Relaxed surfaces of CaSr6Bi2F10 (I4/mmm)

Miller indices refer to the conventional cell with roughly a = 4.0 Å, c = 45.9 Å. A slab's termination, or an adsorbate's site, needn't be the most stable one. Unless it was free, the lattice is the bulk crystal's, which may come from another functional.

A (109) slab (8 Bi, 4 Ca, 40 F and 24 Sr atoms), relaxed in r2SCAN:
76
Lattice="4.0358 0 0 -2.0179 29.2767 0 0 0 26.933" pbc="T T F"
F 2.018 6.543 7.675
F 0 10.185 7.745
F 2.018 13.801 7.977
F 0 23.171 8.055
F 2.018 26.402 8.209
Sr 2.018 4.185 8.537
Sr 0 7.777 8.473
Sr 2.018 11.366 8.585
Sr 0 20.801 8.715
Bi 0 1.274 8.756
Sr 0 14.922 8.804
Bi 2.018 17.873 8.767
Ca 2.018 24.205 8.919
Sr 0 27.61 8.951
F 0 5.349 9.251
F 2.018 8.938 9.344
F 0 12.525 9.488
F 2.018 21.892 9.515
F 0 25.253 9.71
F 2.018 4.159 10.944
F 0 7.67 10.946
F 2.018 11.218 11.041
F 0 20.717 11.111
F 2.018 23.962 11.217
Sr 2.018 1.751 11.708
Sr 0 18.298 11.698
Sr 0 5.299 11.791
Sr 2.018 8.857 11.85
Sr 0 12.344 11.935
Bi 2.018 15.223 12.006
Ca 2.018 21.714 11.959
Sr 0 25.11 12.12
Bi 2.018 27.961 12.184
F 0 2.934 12.588
F 2.018 6.488 12.646
F 2.018 19.453 12.629
F 0 10.01 12.716
F 0 22.759 12.772
F 2.018 1.742 14.217
F 0 18.269 14.161
F 0 5.264 14.287
F 2.018 8.818 14.345
F 2.018 21.576 14.304
Bi 2.018 13.068 14.749
Sr 0 15.919 14.813
Bi 2.018 25.805 14.926
Ca 2.018 19.314 14.974
Sr 0 28.684 14.998
Sr 0 2.895 15.083
Sr 2.018 6.453 15.142
Sr 0 10.001 15.225
Sr 0 22.731 15.235
F 2.018 17.066 15.716
F 0 20.311 15.822
F 0 0.534 15.892
F 2.018 4.082 15.987
F 0 7.593 15.989
F 0 15.776 17.223
F 2.018 19.137 17.418
F 0 28.504 17.445
F 0 2.814 17.589
F 2.018 6.403 17.682
Sr 0 13.418 17.982
Ca 2.018 16.823 18.014
Sr 0 26.107 18.129
Bi 2.018 10.477 18.177
Sr 0 20.227 18.218
Bi 2.018 23.155 18.166
Sr 0 0.386 18.348
Sr 0 7.567 18.396
Sr 2.018 3.975 18.46
F 2.018 14.627 18.724
F 0 17.857 18.878
F 2.018 27.227 18.956
F 2.018 1.567 19.188
F 0 5.209 19.258

A (105) slab (6 Bi, 3 Ca, 30 F and 18 Sr atoms), relaxed in r2SCAN:
57
Lattice="4.0358 0 0 -2.0179 25.0818 0 0 0 26.2067" pbc="T T F"
F 2.018 14.92 7.862
F 2.018 25.034 8.128
Bi 0 4.016 8.276
Sr 2.018 1.308 8.545
F 0 11.505 8.491
Sr 0 16.038 8.602
F 0 22.131 8.97
F 2.018 8.117 9.133
Sr 2.018 12.738 9.157
Ca 2.018 23.331 9.584
Sr 0 9.331 9.701
F 0 14.025 9.809
F 0 24.51 10.08
Sr 2.018 5.929 10.247
Sr 0 20.094 10.249
F 2.018 10.659 10.388
F 2.018 21.346 10.783
F 0 7.164 10.925
Bi 2.018 17.379 10.973
Bi 0 2.889 11.151
F 2.018 13.256 11.61
F 2.018 23.838 11.868
F 0 9.74 12.17
Sr 0 14.529 12.278
Sr 2.018 0.139 12.404
F 0 20.627 12.586
F 2.018 6.217 12.745
Sr 2.018 11.052 12.84
Ca 2.018 21.835 13.103
Sr 0 7.536 13.367
F 0 12.371 13.462
F 0 23.043 13.62
Sr 0 18.448 13.803
Sr 2.018 4.058 13.928
F 2.018 8.848 14.037
F 2.018 19.832 14.339
F 0 5.332 14.596
Bi 2.018 15.699 15.056
Bi 0 1.209 15.233
F 2.018 11.424 15.282
F 2.018 22.323 15.424
F 0 7.929 15.819
Sr 0 12.659 15.96
Sr 0 23.576 15.958
F 0 19.159 16.127
F 2.018 4.563 16.398
Sr 2.018 9.257 16.506
Ca 2.018 20.339 16.623
Sr 0 5.85 17.05
F 0 10.471 17.074
F 0 21.538 17.236
Sr 2.018 2.55 17.604
F 2.018 7.083 17.715
Sr 0 17.28 17.661
Bi 2.018 14.572 17.931
F 2.018 18.635 18.078
F 0 3.668 18.345

A (107) slab (6 Bi, 3 Ca, 30 F and 18 Sr atoms), relaxed in r2SCAN with the first 25 atoms held:
57
Lattice="4.0358 0 0 -2.0179 26.9597 0 0 0 26.0709" pbc="T T F"
F 0 0.067 11.138
F 0 15.436 11.115
Bi 0 4.206 11.315
F 2.018 11.894 11.306
F 0 8.352 11.496
F 0 23.721 11.474
Sr 2.018 1.28 11.884
Ca 2.018 24.845 12.165
Sr 0 21.451 12.446
F 2.018 14.379 12.834
F 0 25.969 12.856
F 0 10.837 13.024
Bi 2.018 18.524 13.015
F 2.018 7.295 13.215
F 2.018 22.664 13.192
Sr 0 15.598 13.584
Sr 2.018 12.083 13.791
Sr 0 8.533 13.976
Sr 2.018 5.018 14.184
F 0 13.321 14.553
F 2.018 24.912 14.575
F 2.018 9.779 14.743
Bi 0 2.091 14.752
F 0 6.237 14.933
F 0 21.607 14.911
F 0 1.697 7.673
F 0 25.613 8.088
Sr 2.018 2.972 8.283
Bi 0 5.648 8.52
Ca 2.018 26.728 8.824
Sr 0 23.402 9.086
F 2.018 16.494 9.366
F 2.018 0.89 9.486
Bi 2.018 20.597 9.504
F 0 13.005 9.58
F 2.018 9.53 9.81
F 2.018 24.632 9.801
Sr 0 17.693 10.034
Sr 2.018 14.211 10.333
Sr 0 10.696 10.487
Sr 2.018 7.262 10.702
Sr 0 26.093 15.262
Ca 2.018 22.695 15.523
Sr 0 19.341 15.979
F 0 23.882 16.236
F 2.018 12.267 16.313
F 0 8.704 16.478
Bi 2.018 16.392 16.581
F 2.018 20.649 16.568
F 2.018 5.232 16.655
Sr 0 13.506 16.951
Sr 2.018 9.954 17.242
Sr 2.018 2.992 17.431
Sr 0 6.44 17.429
F 0 11.2 17.968
F 2.018 7.634 18.208
F 0 4.025 18.311

A (103) slab (6 Bi, 3 Ca, 30 F and 18 Sr atoms), relaxed in r2SCAN with the first 24 atoms held:
57
Lattice="4.0358 0 0 -2.0179 23.7475 0 0 0 28.7756" pbc="T T F"
Sr 2.018 9.945 11.976
F 2.018 18.871 12.242
F 0 11.351 12.346
F 2.018 5.195 12.81
F 2.018 21.423 12.915
Sr 0 6.6 13.181
Bi 2.018 14.857 13.271
Sr 0 22.8 13.278
F 2.018 8.016 13.554
F 0 18.356 14.193
F 2.018 10.836 14.297
Sr 2.018 3.297 14.397
Ca 2.018 19.632 14.529
Sr 0 12.22 14.662
F 0 4.68 14.761
F 0 20.908 14.866
F 0 7.501 15.505
Bi 0 0.66 15.788
Sr 0 16.465 15.781
Sr 2.018 8.916 15.878
F 2.018 17.842 16.144
F 0 10.322 16.249
F 2.018 4.166 16.713
F 2.018 20.394 16.817
F 0 9.779 7.652
Sr 2.018 11.1 8.155
F 0 12.503 8.504
Bi 0 2.384 8.663
F 2.018 6.493 8.881
F 2.018 22.088 9.064
Sr 0 7.752 9.198
Sr 0 23.497 9.309
F 2.018 9.23 9.621
F 0 19.264 10.338
Sr 2.018 4.503 10.384
F 2.018 11.965 10.419
Ca 2.018 20.582 10.722
F 0 5.865 10.82
Sr 0 13.262 10.878
F 0 21.803 11.054
F 0 8.578 11.55
Bi 0 1.674 11.695
Sr 0 17.483 11.959
Sr 0 5.594 17.095
Sr 0 21.783 17.113
F 2.018 6.862 17.408
Bi 2.018 13.866 17.35
F 0 17.456 18.005
Sr 2.018 2.291 18.118
F 2.018 9.812 18.195
Ca 2.018 18.685 18.337
Sr 0 11.073 18.564
F 0 3.504 18.658
F 0 19.99 18.714
Sr 0 15.784 19.766
F 2.018 17.185 19.999
Bi 2.018 13.141 20.38
